Relaxed structures from a DFT study of gaseous Hf(OMe)4; name: tetramethoxohafnium

They can include metastable forms and fragments. An ion may have rearranged or come apart. Learned potentials proposed many of the starting structures.

The cation of Hf(OMe)4 (4 C, 12 H, 1 Hf and 4 O atoms, charge +1, doublet), relaxed in ωB97X-D3(BJ):
21
pbc="F F F"
Hf 0.116 -0.195 -0.066
C -1.768 0.09 2.641
O -0.994 -0.649 1.795
H -2.76 -0.42 2.704
H -1.38 -0.073 3.676
H -1.853 1.154 2.376
C -1.48 -1.745 -2.503
O -0.884 -1.112 -1.386
H -1.86 -0.988 -3.204
H -0.74 -2.38 -3.013
H -2.317 -2.373 -2.162
C 3.206 -1.299 0.286
O 1.866 -0.845 0.243
H 3.394 -1.993 -0.547
H 3.383 -1.823 1.237
H 3.893 -0.443 0.212
C 0.039 3.076 -0.472
O -0.011 1.693 -0.172
H 1.086 3.405 -0.558
H -0.485 3.275 -1.419
H -0.449 3.645 0.334

The anion of Hf(OMe)4 (4 C, 12 H, 1 Hf and 4 O atoms, charge -1, doublet), relaxed in ωB97X-D3(BJ):
21
pbc="F F F"
Hf -0.028 -0.417 0.616
C -2.789 -1.848 1.383
O -1.419 -1.707 1.287
H -3.321 -1.258 0.607
H -3.172 -1.512 2.371
H -3.097 -2.91 1.263
C 2.848 -1.641 0.209
O 1.526 -1.69 0.626
H 3.192 -0.6 0.046
H 2.998 -2.196 -0.743
H 3.521 -2.105 0.961
C 1.286 2.509 0.088
O 1.215 1.135 0.199
H 0.29 2.979 -0.058
H 1.728 2.974 0.996
H 1.919 2.818 -0.773
C -1.334 1.11 -1.839
O -1.379 0.334 -0.693
H -0.306 1.449 -2.087
H -1.716 0.555 -2.724
H -1.962 2.021 -1.738
